Relaxed structures from a DFT study of the reaction CH3(g) + H* → CH4(g) (abstraction by a radical) at a surface C atom at a step's edge on H-covered 4H-SiC(0001) with bilayer steps

They can include metastable forms and reference structures, such as a clean host or a free molecule. Learned potentials proposed many of the starting structures, and made any amorphous part.

A slab (C80H64Si80), relaxed in r2SCAN+rVV10 with the first 96 atoms held:
224
Lattice="12.2996 0 0 0 21.3035 0 0 0 22.5" pbc="T T F"
H 0 1.775 6
H 3.075 1.775 6
H 6.15 1.775 6
H 9.225 1.775 6
H 1.537 4.438 6
H 4.612 4.438 6
H 7.687 4.438 6
H 10.762 4.438 6
H 0 7.101 6
H 3.075 7.101 6
H 6.15 7.101 6
H 9.225 7.101 6
H 1.537 9.764 6
H 4.612 9.764 6
H 7.687 9.764 6
H 10.762 9.764 6
H 0 12.427 6
H 3.075 12.427 6
H 6.15 12.427 6
H 9.225 12.427 6
H 1.537 15.09 6
H 4.612 15.09 6
H 7.687 15.09 6
H 10.762 15.09 6
H 0 17.753 6
H 3.075 17.753 6
H 6.15 17.753 6
H 9.225 17.753 6
H 1.537 20.416 6
H 4.612 20.416 6
H 7.687 20.416 6
H 10.762 20.416 6
C 0 1.775 7.08
C 3.075 1.775 7.08
C 6.15 1.775 7.08
C 9.225 1.775 7.08
C 1.537 4.438 7.08
C 4.612 4.438 7.08
C 7.687 4.438 7.08
C 10.762 4.438 7.08
C 0 7.101 7.08
C 3.075 7.101 7.08
C 6.15 7.101 7.08
C 9.225 7.101 7.08
C 1.537 9.764 7.08
C 4.612 9.764 7.08
C 7.687 9.764 7.08
C 10.762 9.764 7.08
C 0 12.427 7.08
C 3.075 12.427 7.08
C 6.15 12.427 7.08
C 9.225 12.427 7.08
C 1.537 15.09 7.08
C 4.612 15.09 7.08
C 7.687 15.09 7.08
C 10.762 15.09 7.08
C 0 17.753 7.08
C 3.075 17.753 7.08
C 6.15 17.753 7.08
C 9.225 17.753 7.08
C 1.537 20.416 7.08
C 4.612 20.416 7.08
C 7.687 20.416 7.08
C 10.762 20.416 7.08
Si 0 0 7.707
Si 3.075 0 7.707
Si 6.15 0 7.707
Si 9.225 0 7.707
Si 1.537 2.663 7.707
Si 4.612 2.663 7.707
Si 7.687 2.663 7.707
Si 10.762 2.663 7.707
Si 0 5.326 7.707
Si 3.075 5.326 7.707
Si 6.15 5.326 7.707
Si 9.225 5.326 7.707
Si 1.537 7.989 7.707
Si 4.612 7.989 7.707
Si 7.687 7.989 7.707
Si 10.762 7.989 7.707
Si 0 10.652 7.707
Si 3.075 10.652 7.707
Si 6.15 10.652 7.707
Si 9.225 10.652 7.707
Si 1.537 13.315 7.707
Si 4.612 13.315 7.707
Si 7.687 13.315 7.707
Si 10.762 13.315 7.707
Si 0 15.978 7.707
Si 3.075 15.978 7.707
Si 6.15 15.978 7.707
Si 9.225 15.978 7.707
Si 1.537 18.641 7.707
Si 4.612 18.641 7.707
Si 7.687 18.641 7.707
Si 10.762 18.641 7.707
C 0 0.007 9.546
C 3.075 0.007 9.546
C 6.15 0.007 9.546
C 9.225 0.006 9.546
C 1.538 2.65 9.578
C 4.612 2.65 9.578
C 7.687 2.65 9.578
C 10.762 2.65 9.578
C 0 5.298 9.601
C 3.075 5.298 9.601
C 6.15 5.298 9.601
C 9.225 5.298 9.601
C 1.538 7.969 9.603
C 4.612 7.969 9.603
C 7.687 7.969 9.603
C 10.762 7.969 9.603
C 0 10.644 9.608
C 3.075 10.644 9.608
C 6.15 10.644 9.608
C 9.225 10.644 9.609
C 1.538 13.321 9.595
C 4.612 13.321 9.595
C 7.687 13.321 9.595
C 10.762 13.321 9.595
C 0 15.995 9.6
C 3.075 15.995 9.6
C 6.15 15.995 9.6
C 9.225 15.995 9.6
C 1.538 18.677 9.65
C 4.612 18.677 9.65
C 7.687 18.677 9.65
C 10.762 18.677 9.65
Si 0 1.757 10.172
Si 3.075 1.757 10.172
Si 6.15 1.757 10.172
Si 9.225 1.757 10.172
Si 1.538 4.401 10.23
Si 4.612 4.401 10.23
Si 7.687 4.401 10.23
Si 10.762 4.401 10.23
Si 0 7.067 10.234
Si 3.075 7.067 10.234
Si 6.15 7.067 10.234
Si 9.225 7.067 10.234
Si 1.537 9.745 10.244
Si 4.612 9.745 10.244
Si 7.687 9.745 10.244
Si 10.762 9.745 10.244
Si 0 12.428 10.206
Si 3.075 12.428 10.206
Si 6.15 12.428 10.206
Si 9.225 12.428 10.206
Si 1.537 15.101 10.214
Si 4.612 15.101 10.214
Si 7.687 15.101 10.214
Si 10.762 15.1 10.214
Si 0 17.772 10.245
Si 3.075 17.772 10.245
Si 6.15 17.772 10.245
Si 9.225 17.772 10.245
Si 1.538 20.497 10.257
Si 4.612 20.497 10.258
Si 7.687 20.497 10.258
Si 10.762 20.497 10.257
H 0 12.463 11.698
H 3.075 12.463 11.698
H 6.15 12.463 11.698
H 9.225 12.463 11.698
H 1.537 15.093 11.704
H 4.613 15.093 11.704
H 7.687 15.093 11.704
H 10.762 15.093 11.704
H 0 17.735 11.736
H 3.075 17.735 11.736
H 6.15 17.735 11.736
H 9.225 17.735 11.736
C 0 1.589 12.048
C 3.075 1.589 12.048
C 6.15 1.589 12.048
C 9.225 1.589 12.048
C 1.537 4.295 12.117
C 4.612 4.295 12.117
C 7.687 4.295 12.117
C 10.762 4.295 12.117
C 0 6.993 12.121
C 3.075 6.993 12.121
C 6.15 6.993 12.121
C 9.225 6.993 12.121
C 1.538 9.637 12.119
C 4.612 9.637 12.119
C 7.687 9.637 12.119
C 10.762 9.637 12.119
Si 1.537 0.521 12.347
Si 4.612 0.521 12.347
Si 7.687 0.521 12.347
Si 10.762 0.521 12.347
H 1.538 10.651 12.542
H 4.612 10.652 12.542
H 7.688 10.651 12.542
H 10.762 10.651 12.542
Si 0 3.365 12.719
Si 3.075 3.365 12.719
Si 6.15 3.365 12.719
Si 9.225 3.365 12.719
Si 1.537 6.087 12.734
Si 4.612 6.087 12.734
Si 7.687 6.087 12.734
Si 10.762 6.087 12.734
Si 0 8.771 12.75
Si 3.075 8.771 12.75
Si 6.15 8.771 12.75
Si 9.225 8.77 12.75
H 1.537 21.203 13.698
H 4.612 21.203 13.698
H 7.687 21.204 13.699
H 10.763 21.202 13.698
H 0 3.352 14.209
H 3.075 3.352 14.209
H 6.15 3.352 14.209
H 9.224 3.352 14.209
H 1.538 6.094 14.225
H 4.613 6.095 14.226
H 7.687 6.095 14.226
H 10.762 6.095 14.226
H 0 8.774 14.24
H 3.075 8.774 14.24
H 6.15 8.774 14.24
H 9.225 8.774 14.24

A slab (C80H63Si80, net moment 1 μB), relaxed in r2SCAN+rVV10 with the first 96 atoms held:
223
Lattice="12.2996 0 0 0 21.3035 0 0 0 22.5" pbc="T T F"
H 0 1.775 6
H 3.075 1.775 6
H 6.15 1.775 6
H 9.225 1.775 6
H 1.537 4.438 6
H 4.612 4.438 6
H 7.687 4.438 6
H 10.762 4.438 6
H 0 7.101 6
H 3.075 7.101 6
H 6.15 7.101 6
H 9.225 7.101 6
H 1.537 9.764 6
H 4.612 9.764 6
H 7.687 9.764 6
H 10.762 9.764 6
H 0 12.427 6
H 3.075 12.427 6
H 6.15 12.427 6
H 9.225 12.427 6
H 1.537 15.09 6
H 4.612 15.09 6
H 7.687 15.09 6
H 10.762 15.09 6
H 0 17.753 6
H 3.075 17.753 6
H 6.15 17.753 6
H 9.225 17.753 6
H 1.537 20.416 6
H 4.612 20.416 6
H 7.687 20.416 6
H 10.762 20.416 6
C 0 1.775 7.08
C 3.075 1.775 7.08
C 6.15 1.775 7.08
C 9.225 1.775 7.08
C 1.537 4.438 7.08
C 4.612 4.438 7.08
C 7.687 4.438 7.08
C 10.762 4.438 7.08
C 0 7.101 7.08
C 3.075 7.101 7.08
C 6.15 7.101 7.08
C 9.225 7.101 7.08
C 1.537 9.764 7.08
C 4.612 9.764 7.08
C 7.687 9.764 7.08
C 10.762 9.764 7.08
C 0 12.427 7.08
C 3.075 12.427 7.08
C 6.15 12.427 7.08
C 9.225 12.427 7.08
C 1.537 15.09 7.08
C 4.612 15.09 7.08
C 7.687 15.09 7.08
C 10.762 15.09 7.08
C 0 17.753 7.08
C 3.075 17.753 7.08
C 6.15 17.753 7.08
C 9.225 17.753 7.08
C 1.537 20.416 7.08
C 4.612 20.416 7.08
C 7.687 20.416 7.08
C 10.762 20.416 7.08
Si 0 0 7.707
Si 3.075 0 7.707
Si 6.15 0 7.707
Si 9.225 0 7.707
Si 1.537 2.663 7.707
Si 4.612 2.663 7.707
Si 7.687 2.663 7.707
Si 10.762 2.663 7.707
Si 0 5.326 7.707
Si 3.075 5.326 7.707
Si 6.15 5.326 7.707
Si 9.225 5.326 7.707
Si 1.537 7.989 7.707
Si 4.612 7.989 7.707
Si 7.687 7.989 7.707
Si 10.762 7.989 7.707
Si 0 10.652 7.707
Si 3.075 10.652 7.707
Si 6.15 10.652 7.707
Si 9.225 10.652 7.707
Si 1.537 13.315 7.707
Si 4.612 13.315 7.707
Si 7.687 13.315 7.707
Si 10.762 13.315 7.707
Si 0 15.978 7.707
Si 3.075 15.978 7.707
Si 6.15 15.978 7.707
Si 9.225 15.978 7.707
Si 1.537 18.641 7.707
Si 4.612 18.641 7.707
Si 7.687 18.641 7.707
Si 10.762 18.641 7.707
C 0 0.006 9.546
C 3.075 0.007 9.546
C 6.15 0.007 9.546
C 9.225 0.006 9.546
C 1.537 2.65 9.578
C 7.688 2.65 9.578
C 10.762 2.65 9.578
C 4.612 2.651 9.579
C 0 5.297 9.601
C 3.075 5.298 9.602
C 6.15 5.298 9.602
C 9.225 5.297 9.601
C 1.537 7.969 9.604
C 4.612 7.962 9.598
C 7.687 7.969 9.604
C 10.762 7.969 9.603
C 0 10.645 9.609
C 3.073 10.646 9.606
C 6.152 10.646 9.606
C 9.225 10.645 9.609
C 1.538 13.32 9.596
C 4.612 13.32 9.596
C 7.687 13.32 9.596
C 10.762 13.321 9.595
C 0 15.994 9.6
C 3.075 15.994 9.6
C 6.15 15.994 9.6
C 9.225 15.994 9.6
C 1.538 18.677 9.649
C 4.612 18.677 9.649
C 7.687 18.677 9.649
C 10.762 18.677 9.649
Si 0 1.756 10.172
Si 3.075 1.757 10.172
Si 6.15 1.757 10.172
Si 9.225 1.756 10.172
Si 1.537 4.401 10.23
Si 4.612 4.402 10.231
Si 7.688 4.401 10.23
Si 10.762 4.401 10.23
Si 0 7.067 10.234
Si 3.074 7.067 10.237
Si 6.151 7.067 10.238
Si 9.225 7.067 10.234
Si 1.537 9.745 10.244
Si 7.687 9.745 10.245
Si 10.762 9.745 10.243
Si 4.612 9.753 10.23
Si 0 12.429 10.206
Si 3.076 12.428 10.211
Si 6.149 12.428 10.211
Si 9.225 12.429 10.206
Si 1.538 15.1 10.214
Si 4.612 15.1 10.214
Si 7.687 15.1 10.214
Si 10.762 15.101 10.214
Si 0 17.771 10.245
Si 3.075 17.771 10.245
Si 6.15 17.772 10.245
Si 9.225 17.772 10.244
Si 1.538 20.497 10.257
Si 4.612 20.497 10.258
Si 7.687 20.497 10.257
Si 10.762 20.496 10.257
H 3.081 12.449 11.703
H 6.144 12.45 11.703
H 9.226 12.463 11.698
H 12.298 12.463 11.698
H 1.537 15.094 11.705
H 4.613 15.094 11.705
H 7.687 15.094 11.705
H 10.762 15.093 11.704
H 0 17.735 11.736
H 3.075 17.735 11.736
H 6.15 17.735 11.736
H 9.224 17.736 11.736
C 0 1.587 12.048
C 3.075 1.589 12.048
C 6.15 1.589 12.048
C 9.225 1.587 12.048
C 1.536 4.292 12.118
C 4.612 4.296 12.119
C 7.689 4.293 12.118
C 10.762 4.294 12.117
C -0.001 6.993 12.122
C 3.069 6.989 12.127
C 6.156 6.989 12.127
C 9.226 6.993 12.122
C 4.613 9.499 12.059
C 1.532 9.642 12.12
C 7.693 9.642 12.12
C 10.762 9.637 12.119
Si 1.538 0.52 12.347
Si 4.612 0.52 12.347
Si 7.687 0.52 12.347
Si 10.762 0.518 12.347
H 1.527 10.657 12.542
H 7.698 10.657 12.542
H 10.762 10.652 12.541
Si -0.001 3.362 12.72
Si 3.075 3.364 12.72
Si 6.15 3.365 12.72
Si 9.226 3.362 12.719
Si 1.532 6.082 12.738
Si 4.613 6.089 12.739
Si 7.693 6.082 12.738
Si 10.762 6.086 12.735
Si 3.064 8.78 12.76
Si 6.162 8.78 12.76
Si 9.227 8.77 12.75
Si 12.298 8.77 12.75
H 1.538 21.204 13.699
H 4.612 21.204 13.698
H 7.687 21.204 13.699
H 10.763 21.201 13.698
H 9.225 3.349 14.21
H -0.001 3.35 14.21
H 3.075 3.352 14.21
H 6.151 3.352 14.21
H 1.528 6.089 14.229
H 4.613 6.095 14.23
H 7.697 6.09 14.229
H 10.762 6.093 14.226
H 3.078 8.789 14.249
H 6.147 8.789 14.249
H 9.227 8.772 14.241
H 12.298 8.772 14.241
